Relaxed point defects in CsTe4 (P21/c)

Each is one defect in a periodic cell, named by the atoms that it adds and removes. Nearby atoms may have rearranged, and its site needn't be the most stable one. Unless it was free, the lattice is the bulk crystal's, which may come from another functional.

One interstitial H atom (Cs4HTe16, net moment 1 μB), relaxed in r2SCAN+rVV10 with the lattice free:
21
Lattice="-0.0164 -7.2581 -0.017 -7.8528 -0.0178 -0.1457 -7.0398 -14.5646 -14.5142" pbc="T T T"
Te -8.264 -20.997 -14.161
Te -11.451 -19.703 -13.605
Te -12.052 -15.131 -12.682
Cs -8.315 -17.308 -12.443
Te -12.306 -18.08 -11.513
Te -9.881 -14.395 -10.374
Cs -6.127 -13.657 -9.422
Te -10.198 -11.385 -9.138
Te -10.919 -8.69 -8.355
Te -6.375 -10.059 -7.782
Te -8.426 -11.707 -6.855
Te -3.921 -13.135 -6.292
Te -4.596 -10.476 -5.457
Cs -8.752 -8.134 -5.238
Te -5.022 -7.396 -4.25
Te -2.575 -3.755 -3.121
Cs -6.629 -4.529 -2.269
H -8.279 -8.61 -2.129
Te -3.071 -6.861 -1.929
Te -3.614 -2.267 -1.018
Te -7.113 -0.906 -0.936
